Relaxed surfaces of Mn2Au3 (P4132)

Miller indices refer to the conventional cell with roughly a = 7.0 Å. A slab's termination, or an adsorbate's site, needn't be the most stable one. Unless it was free, the lattice is the bulk crystal's, which may come from another functional.

A (100) slab (24 Au and 16 Mn atoms, net moment 0.5 μB), relaxed in r2SCAN with the first 16 atoms held:
40
Lattice="6.9044 0 0 0 6.9044 0 0 0 27.4094" pbc="T T F"
Au 5.518 6.565 11.116
Au 0.863 1.386 11.639
Mn 6.488 3.868 11.563
Au 4.315 2.066 12.318
Mn 3.036 6.488 12.395
Au 2.066 3.792 12.842
Mn 4.762 4.762 13.289
Au 0.34 6.041 13.365
Au 6.565 2.589 14.044
Mn 2.142 1.31 14.121
Au 4.839 0.34 14.568
Mn 3.868 3.036 15.015
Au 2.589 5.518 15.091
Mn 0.416 0.416 15.847
Au 6.041 4.839 15.77
Au 1.386 3.113 16.294
Au 1.141 6.263 6.911
Au 4.731 3.163 7.249
Mn 2.7 1.499 7.412
Au 5.173 0.356 7.585
Mn 3.279 5.279 8.198
Au 6.224 4.909 8.82
Mn 0.51 0.607 9.033
Au 1.488 3.136 9.341
Mn 5.381 2.25 9.652
Au 3.101 0.691 9.949
Au 3.801 4.32 10.646
Mn 1.322 5.573 10.63
Au 3.104 0.868 16.764
Mn 5.583 2.121 16.78
Au 3.803 4.144 17.461
Mn 1.524 5.702 17.757
Au 5.416 6.588 18.068
Mn 6.394 4.06 18.376
Au 0.68 1.457 18.59
Mn 3.626 1.827 19.211
Au 1.732 3.808 19.824
Mn 4.204 4.951 19.998
Au 2.173 6.615 20.16
Au 5.764 2.811 20.499

A (111) slab (36 Au and 24 Mn atoms, net moment 0.6 μB), relaxed in r2SCAN with the first 20 atoms held:
60
Lattice="9.7643 0 0 4.8821 8.4561 0 0 0 25.6344" pbc="T T F"
Au 10.985 4.505 11.126
Au 8.174 5.146 11.126
Au 10.134 7.26 11.126
Mn 9.176 2.479 11.777
Mn 12.794 6.707 11.777
Mn 7.323 7.726 11.777
Mn 0 0 12.293
Au 6.953 0.768 12.515
Au 2.071 2.05 12.515
Au 5.622 5.637 12.515
Mn 4.882 2.819 12.737
Mn 4.294 0.34 13.253
Mn 7.323 3.549 13.253
Mn 3.029 4.568 13.253
Au 10.134 4.014 13.904
Au 8.174 6.128 13.904
Au 10.985 6.769 13.904
Au 1.701 0 14.508
Au 8.914 1.473 14.508
Au 4.032 6.983 14.508
Au 10.044 1.621 7.368
Au 6.146 7.404 7.368
Au 13.103 7.888 7.368
Mn 2.931 1.082 7.748
Mn 7.362 1.997 7.748
Mn 4.353 5.377 7.748
Mn 9.764 5.637 7.918
Au 11.885 3.752 8.204
Au 7.071 4.744 8.204
Au 10.337 8.417 8.204
Mn 4.882 2.819 8.357
Mn 9.235 3.318 9.223
Mn 12.038 6.339 9.223
Mn 8.02 7.255 9.223
Au 8.169 0.54 10.016
Au 1.265 1.111 10.016
Au 5.212 6.805 10.016
Au 4.085 1.309 10.513
Au 6.588 2.884 10.513
Au 3.973 4.263 10.513
Au 6.141 1.698 15.058
Au 3.282 2.289 15.058
Au 5.223 4.469 15.058
Mn 7.873 3.882 15.733
Mn 12.23 4.877 15.733
Mn 9.19 8.153 15.733
Mn 9.764 5.637 16.128
Mn 0 0 16.671
Au 10.473 2.609 16.748
Au 6.787 6.538 16.748
Au 12.033 7.766 16.748
Mn 2.518 0.713 17.461
Mn 7.888 1.824 17.461
Mn 4.241 5.919 17.461
Au 5.239 1.254 17.782
Au 3.348 3.292 17.782
Au 6.059 3.91 17.782
Au 8.719 4.381 18.24
Au 11.375 5.36 18.24
Au 9.199 7.171 18.24

A (221) slab (60 Au and 40 Mn atoms, net moment 0.5 μB), relaxed in r2SCAN with the first 40 atoms held:
100
Lattice="9.7643 0 0 4.8821 14.6464 0 0 0 25.5609" pbc="T T F"
Mn 4.294 9.343 10.618
Au 10.504 6.103 10.767
Mn 4.294 2.863 10.916
Au 5.252 13.796 11.29
Au 8.914 10.775 11.516
Au 6.953 2.651 11.743
Mn 9.764 3.451 11.748
Mn 7.911 5.274 11.768
Au 6.103 7.57 11.795
Mn 12.205 14.421 11.789
Au 11.465 9.357 11.917
Au 13.056 11.762 11.865
Mn 2.441 4.294 12.046
Au 3.292 6.953 11.969
Au 6.103 11.145 12.04
Mn 4.882 0.618 12.087
Au 2.071 1.417 12.092
Mn 7.911 13.441 12.066
Au 8.914 7.94 12.318
Au 5.252 4.919 12.545
Mn 9.176 1.206 12.919
Au 10.504 12.612 13.068
Mn 4.294 9.372 13.217
Au 10.134 5.659 13.592
Au 4.032 2.638 13.818
Au 6.953 9.161 14.044
Mn 9.764 9.96 14.049
Mn 7.323 6.284 14.091
Mn 7.911 11.784 14.07
Au 6.103 14.079 14.096
Au 6.583 1.221 14.219
Au 8.174 3.625 14.167
Au 1.221 3.008 14.341
Mn 12.205 10.803 14.347
Au 13.056 13.463 14.271
Mn 3.029 5.304 14.368
Mn 4.882 7.127 14.389
Au 11.835 7.927 14.393
Au 8.914 14.45 14.62
Au 5.252 11.428 14.846
Mn 9.793 3.271 7.126
Mn 3.196 6.684 7.121
Au 11.146 14.559 7.104
Mn 8.754 0.732 7.158
Au 2.63 3.89 7.164
Mn 7.759 5.43 7.179
Mn 1.865 1.296 7.287
Mn 5.113 4.656 7.301
Au 11.09 8.881 7.304
Au 8.399 13.701 7.332
Au 8.49 8.034 7.354
Au 8.321 10.834 7.424
Au 5.83 7.19 7.518
Mn 4.458 1.916 7.608
Au 7.086 2.832 7.56
Au 10.423 5.933 7.555
Mn 10.586 12.063 7.573
Au 4.044 9.193 7.974
Au 5.666 13.875 8.418
Mn 12.756 13.51 9.154
Au 6.642 9.46 9.303
Au 8.824 4.28 9.397
Au 11.989 10.841 9.409
Mn 4.883 11.564 9.425
Mn 9.532 9.337 9.501
Au 6.075 1.094 9.645
Au 3.321 5.316 9.587
Mn 12.034 7.862 9.557
Mn 7.559 12.206 9.587
Au 1.645 2.858 9.659
Mn 7.818 6.946 9.701
Au 3.256 0.422 9.75
Au 6.044 4.722 9.8
Au 8.947 1.375 9.968
Au 10.25 12.955 10.272
Mn 9.157 7.71 15.2
Au 5.696 4.514 15.324
Mn 9.226 1.235 15.476
Au 10.129 12.141 15.969
Au 4.002 9.157 16.173
Mn 4.793 1.78 16.306
Au 8.115 10.123 16.485
Mn 7.362 12.786 16.453
Mn 2.83 3.699 16.573
Au 8.128 5.489 16.599
Au 10.941 6.106 16.56
Au 6.452 7.766 16.554
Au 10.903 9.421 16.594
Mn 4.854 13.547 16.712
Au 11.839 14.432 16.748
Au 2.161 0.884 16.757
Mn 7.311 2.697 16.801
Au 3.924 6.328 16.776
Mn 12.676 11.661 16.894
Au 9.975 3.477 16.955
Au 5.575 11.119 17.589
Mn 9.328 14.168 17.551
Mn 8.984 7.811 17.777
Au 5.125 3.796 17.955
Au 9.162 1.093 18.065

A (110) slab (36 Au and 24 Mn atoms), relaxed in r2SCAN:
60
Lattice="6.9044 0 0 0 9.7643 0 0 0 28.1862" pbc="T T F"
Au 5.302 7.558 7.37
Au 3.332 9.533 7.368
Mn 4.794 4.936 7.547
Mn 3.84 2.389 7.551
Mn 5.849 0.531 7.737
Mn 2.784 6.795 7.737
Au 1.458 1.517 8.424
Au 0.271 5.811 8.423
Au 0.865 8.546 8.574
Au 6.128 3.083 8.93
Au 2.505 4.243 8.929
Au 4.311 8.539 9.897
Au 3.817 1.652 10.203
Au 4.812 5.664 10.202
Mn 6.472 0.578 10.357
Mn 2.156 6.745 10.358
Mn 1.302 2.452 10.985
Mn 0.421 4.872 10.983
Au 6.615 7.67 11.284
Au 2.01 9.419 11.285
Au 5.6 2.879 11.936
Au 3.027 4.444 11.938
Mn 4.788 0.014 12.321
Mn 3.841 7.307 12.321
Mn 3.03 1.854 12.881
Mn 5.598 5.468 12.881
Au 0.338 0.874 13.238
Au 1.385 6.453 13.237
Au 0.862 3.663 13.675
Au 6.04 8.061 14.094
Au 2.588 9.027 14.093
Au 4.314 3.66 14.511
Au 4.837 0.87 14.949
Au 3.79 6.449 14.948
Mn 2.146 1.855 15.305
Mn 6.483 5.469 15.305
Mn 0.389 0.017 15.865
Mn 1.336 7.309 15.865
Au 6.479 2.879 16.248
Au 2.147 4.444 16.25
Au 5.463 7.669 16.902
Au 3.163 9.418 16.903
Mn 3.874 2.451 17.203
Mn 4.755 4.871 17.201
Mn 5.608 0.578 17.828
Mn 3.02 6.746 17.829
Au 1.36 1.66 17.984
Au 0.365 5.671 17.983
Au 0.859 8.548 18.289
Au 5.957 3.08 19.257
Au 2.675 4.241 19.257
Au 4.317 8.541 19.613
Au 3.723 1.513 19.763
Au 4.91 5.806 19.762
Mn 6.236 0.528 20.449
Mn 2.397 6.792 20.45
Mn 1.342 2.387 20.639
Mn 0.388 4.934 20.635
Au 6.784 7.555 20.818
Au 1.85 9.529 20.816

A (210) slab (48 Au and 32 Mn atoms, net moment 0.3 μB), relaxed in r2SCAN with the first 28 atoms held:
80
Lattice="6.9044 0 0 0 15.4387 0 0 0 26.6588" pbc="T T F"
Au 4.315 6.795 11.269
Mn 0.416 2.902 11.372
Mn 2.142 4.845 11.4
Au 5.518 0.62 11.668
Au 3.113 2.234 12.206
Au 6.041 11.123 12.206
Au 0.34 13.813 12.206
Mn 3.036 14.881 12.171
Au 6.565 5.486 12.509
Mn 6.488 8.277 12.544
Au 3.792 9.345 12.509
Au 2.589 12.035 12.509
Au 2.066 7.099 13.047
Mn 5.594 2.874 13.315
Mn 3.868 4.818 13.343
Au 0.863 0.924 13.446
Mn 1.31 9.849 13.688
Au 4.839 13.275 13.819
Au 1.386 3.708 13.984
Mn 4.762 7.133 14.115
Au 4.315 0.62 14.357
Mn 0.416 12.165 14.459
Mn 2.142 14.109 14.487
Au 5.518 9.883 14.755
Au 6.041 4.948 15.293
Au 0.34 7.637 15.293
Mn 3.036 8.705 15.259
Au 3.113 11.497 15.293
Au 0.09 14.478 6.779
Mn 4.799 0.497 7.197
Mn 2.547 13.763 7.587
Au 2.003 0.931 7.688
Au 5.379 10.144 7.797
Mn 1.467 6.42 7.907
Au 4.967 12.871 7.939
Au 5.884 7.293 8.005
Au 0.701 11.809 8.093
Mn 0.94 9.182 8.257
Au 3.986 2.766 8.354
Au 3.374 8.263 8.591
Mn 3.876 5.484 8.816
Au 1.583 3.912 8.91
Au 6.518 1.889 8.966
Mn 3.174 11.039 9.074
Mn 6.546 14.581 9.359
Au 3.889 15.288 9.583
Mn 6.496 5.442 9.797
Au 1.968 13.268 10.103
Mn 5.576 9.119 10.211
Au 1.249 7.403 10.431
Mn 1.435 0.659 10.54
Au 4.759 3.82 10.809
Au 1.348 10.128 10.859
Mn 4.737 13.015 10.881
Au 2.525 5.87 15.539
Mn 6.461 2.105 15.636
Au 3.79 3.198 15.592
Au 6.586 14.739 15.558
Au 2.117 0.98 16.026
Au 0.842 10.198 16.425
Mn 5.588 12.084 16.419
Mn 3.864 14.088 16.43
Mn 1.276 3.683 16.827
Au 4.855 7.063 16.759
Au 1.377 12.977 17.165
Mn 4.74 1.018 17.317
Mn 2.294 7.874 17.717
Au 4.461 9.718 17.672
Mn 0.281 5.976 17.802
Au 5.481 3.652 17.887
Au 0.384 1.368 18.186
Au 3.055 5.225 18.257
Au 5.954 14.193 18.296
Mn 2.947 2.53 18.597
Au 3.871 12.365 18.554
Au 2.735 15.179 18.601
Au 6.842 8.511 18.766
Mn 6.492 11.36 18.823
Au 2.035 10.372 18.952
Mn 4.559 7.315 19.332

A (210) slab (48 Au and 32 Mn atoms, net moment 0.7 μB), relaxed in r2SCAN with the first 30 atoms held:
80
Lattice="6.9044 0 0 0 15.4387 0 0 0 26.4666" pbc="T T F"
Au 5.518 0.62 11
Au 3.113 2.234 11.538
Au 6.041 11.123 11.538
Au 0.34 13.813 11.538
Mn 3.036 14.881 11.503
Au 6.565 5.486 11.841
Au 3.792 9.345 11.841
Au 2.589 12.035 11.841
Mn 6.488 8.277 11.875
Au 2.066 7.099 12.379
Mn 5.594 2.874 12.647
Mn 3.868 4.818 12.675
Au 0.863 0.924 12.778
Mn 1.31 9.849 13.019
Au 4.839 13.275 13.151
Au 1.386 3.708 13.315
Mn 4.762 7.133 13.447
Au 4.315 0.62 13.689
Mn 0.416 12.165 13.791
Mn 2.142 14.109 13.819
Au 5.518 9.883 14.087
Au 6.041 4.948 14.625
Au 0.34 7.637 14.625
Mn 3.036 8.705 14.591
Au 3.113 11.497 14.625
Au 3.792 3.17 14.929
Au 2.589 5.859 14.929
Au 6.565 14.749 14.929
Mn 6.488 2.102 14.963
Au 2.066 0.924 15.467
Mn 4.892 4.169 7.42
Au 1.441 0.818 7.471
Mn 2.105 11.125 7.649
Mn 0.58 8.818 7.679
Au 4.233 12.878 7.831
Au 5.43 6.792 7.959
Mn 2.861 5.951 8.239
Au 3.267 8.694 8.151
Au 5.995 1.949 8.439
Mn 6.403 14.531 8.373
Au 0.38 4.618 8.518
Au 2.732 3.067 8.552
Au 6.526 11.475 8.596
Au 3.8 0.16 8.808
Au 1.832 13.376 9.174
Mn 5.6 9.05 9.525
Mn 3.856 10.966 9.646
Au 0.816 7.109 9.718
Mn 1.257 0.562 9.999
Au 4.856 3.986 10.171
Au 1.4 9.851 10.261
Mn 4.845 13.341 10.378
Au 4.28 6.792 10.629
Mn 0.453 2.918 10.695
Mn 2.19 4.872 10.671
Au 0.828 10.191 15.837
Mn 5.642 12.111 15.796
Mn 3.905 14.064 15.771
Mn 1.393 3.641 16.089
Au 4.853 7.132 16.205
Au 1.404 12.997 16.295
Mn 4.709 0.982 16.468
Au 4.268 9.874 16.748
Mn 0.404 6.016 16.821
Mn 2.148 7.933 16.941
Au 5.285 3.606 17.292
Au 0.348 1.383 17.658
Au 3.074 5.508 17.87
Au 3.832 12.364 17.949
Au 6.184 13.916 17.914
Au 2.543 15.034 18.028
Mn 2.951 2.451 18.094
Mn 6.313 11.031 18.228
Au 6.72 8.288 18.316
Au 1.978 10.191 18.508
Au 0.781 4.104 18.636
Mn 5.557 5.858 18.818
Mn 4.033 8.164 18.787
Au 4.893 0.726 18.996
Mn 1.44 12.813 19.047

A (310) slab (60 Au and 40 Mn atoms, net moment 0.3 μB), relaxed in r2SCAN with the first 33 atoms held:
100
Lattice="6.9044 0 0 0 21.8336 0 0 0 24.8362" pbc="T T F"
Au 1.386 8.899 10.531
Au 3.113 1.141 10.746
Mn 4.762 12.272 11.146
Mn 1.31 15.02 11.107
Au 6.565 4.317 11.507
Au 4.839 18.393 11.722
Au 0.863 21.503 11.788
Mn 5.594 1.618 11.935
Mn 6.488 7.076 11.935
Au 6.041 9.941 12.003
Au 3.792 8.138 12.053
Mn 3.868 3.538 12.238
Au 5.518 14.903 12.169
Mn 0.416 17.204 12.198
Au 2.066 5.839 12.267
Au 2.589 10.801 12.433
Au 0.34 12.604 12.384
Mn 3.036 13.666 12.501
Mn 2.142 19.124 12.501
Au 4.315 21.073 12.648
Au 1.386 2.349 12.715
Au 3.113 16.424 12.929
Mn 4.762 5.721 13.329
Mn 1.31 8.47 13.29
Au 6.565 19.601 13.69
Au 4.839 11.843 13.905
Au 0.863 14.952 13.972
Mn 6.488 0.526 14.119
Mn 5.594 16.901 14.119
Au 3.792 1.588 14.236
Au 6.041 3.391 14.187
Au 5.518 8.353 14.352
Mn 3.868 18.822 14.421
Mn 6.347 20.296 7.282
Au 6.389 17.612 7.353
Mn 5.79 14.839 7.51
Au 4.849 9.605 7.624
Au 1.02 13.049 7.643
Au 6.148 1.189 7.693
Mn 3.753 16.788 7.694
Mn 0.433 8.283 7.795
Mn 2.231 10.546 7.948
Au 1.965 19.058 7.866
Au 3.8 21.34 7.894
Mn 3.007 4.974 8.014
Au 5.488 6.11 7.999
Au 2.451 2.098 8.115
Au 0.336 3.925 8.143
Au 3.01 7.705 8.255
Au 4.421 12.356 8.328
Au 1.398 15.697 8.29
Mn 1.248 21.551 8.795
Mn 4.73 18.899 8.955
Au 6.745 10.853 9.177
Au 4.782 3.14 9.416
Au 0.953 6.266 9.609
Au 3.792 14.743 9.649
Mn 5.573 8.145 9.776
Mn 6.467 13.625 9.76
Au 6.045 16.458 9.927
Mn 0.386 1.924 10.005
Mn 3.817 10.084 10.075
Au 5.568 21.416 10.072
Au 2.138 12.418 10.156
Au 2.632 17.39 10.219
Mn 2.147 3.843 10.293
Au 0.334 19.14 10.252
Mn 2.989 20.237 10.315
Au 4.26 5.76 10.53
Mn 0.349 10.667 14.348
Au 2.073 21.169 14.365
Au 2.583 4.306 14.519
Mn 2.154 12.61 14.634
Mn 3.008 7.128 14.674
Au 1.335 17.684 14.749
Au 0.345 6.072 14.755
Au 4.373 14.506 14.79
Au 3.283 9.945 15.271
Mn 1.377 1.903 15.472
Au 4.878 5.16 16.116
Au 0.997 8.467 16.085
Mn 5.326 20.48 16.09
Mn 6.764 15.797 16.382
Au 5.655 1.608 16.499
Mn 5.69 10.201 16.561
Mn 3.921 12.309 16.603
Mn 0.319 3.989 16.682
Au 4.809 17.574 16.731
Au 1.301 11.255 16.77
Au 1.971 14.204 16.84
Au 2.871 19.664 16.77
Mn 3.28 0.492 16.919
Mn 2.326 5.907 16.93
Au 4.329 7.762 16.864
Au 0.725 21.504 16.899
Au 3.056 3.176 17.065
Au 6.301 13.141 17.129
Mn 2.328 16.857 17.061
Au 0.322 18.716 17.175
Mn 4.43 14.943 17.468

A (211) slab (48 Au and 32 Mn atoms, net moment 0.6 μB), relaxed in r2SCAN with the first 29 atoms held:
80
Lattice="9.7643 0 0 0 11.9587 0 0 0 25.3157" pbc="T T F"
Au 3.292 10.464 10.574
Au 8.174 2.491 10.702
Au 1.221 3.096 10.915
Au 6.953 7.082 10.852
Mn 9.176 5.223 10.978
Au 5.252 0.498 11.279
Mn 0 7.732 11.317
Au 4.032 3.096 11.556
Mn 7.911 11.719 11.708
Mn 2.441 0.72 12.047
Au 6.583 4.485 12.047
Mn 2.441 8.249 12.047
Au 0.74 10.464 12.047
Mn 7.911 9.209 12.387
Au 4.032 5.873 12.538
Mn 0 1.237 12.777
Au 5.252 8.471 12.816
Mn 9.176 3.746 13.117
Au 6.953 1.887 13.243
Au 1.221 5.873 13.179
Au 8.174 6.478 13.393
Au 3.292 10.464 13.52
Au 2.071 3.096 13.67
Au 6.103 11.068 13.734
Mn 4.294 1.237 13.796
Mn 4.882 3.746 14.136
Au 0.37 8.471 14.098
Au 8.914 11.068 14.375
Mn 3.029 7.732 14.526
Mn 9.708 9.204 7.294
Mn 9.194 11.878 7.397
Au 5.31 4.679 7.47
Au 6.976 10.128 7.605
Au 1.16 1.98 7.821
Au 8.133 2.407 7.792
Mn 4.115 9.218 7.869
Au 3.378 6.553 8.037
Au 2.054 11.121 7.962
Au 6.15 7.437 8.12
Au 0.295 4.541 8.44
Mn 4.828 11.7 8.369
Mn 2.953 3.808 8.686
Au 8.945 7.065 8.748
Au 5.445 2.336 8.902
Mn 7.413 4.743 9.054
Mn 7.282 0.324 9.201
Au 1.71 8.509 9.175
Mn 3.03 1.243 9.541
Au 8.879 9.831 9.779
Mn 4.897 5.213 10.038
Au 0.331 0.447 10.091
Mn 4.322 7.827 10.267
Au 2.045 5.893 10.43
Au 6.102 9.908 10.394
Au 5.646 6.499 14.795
Au 1.776 0.452 14.861
Mn 7.332 4.26 14.881
Mn 7.387 8.693 14.874
Au 8.938 1.887 15.247
Mn 3.029 5.194 15.199
Mn 4.871 9.245 15.491
Au 0.368 4.458 15.642
Mn 4.452 11.821 15.958
Au 6.174 1.949 16.126
Au 3.349 2.426 16.309
Au 8.196 6.394 16.409
Au 1.923 9.759 16.431
Au 1.219 6.971 16.525
Au 7.108 10.983 16.684
Au 5.287 4.526 16.803
Mn 0.037 11.645 16.829
Mn 9.142 8.99 16.859
Au 3.917 7.055 17.108
Mn 8.103 3.822 17.368
Au 6.454 8.263 17.406
Au 0.735 2.267 17.616
Mn 2.328 4.581 17.645
Mn 2.516 0.218 17.758
Mn 7.97 1.189 17.937
Au 4.323 10.09 17.91
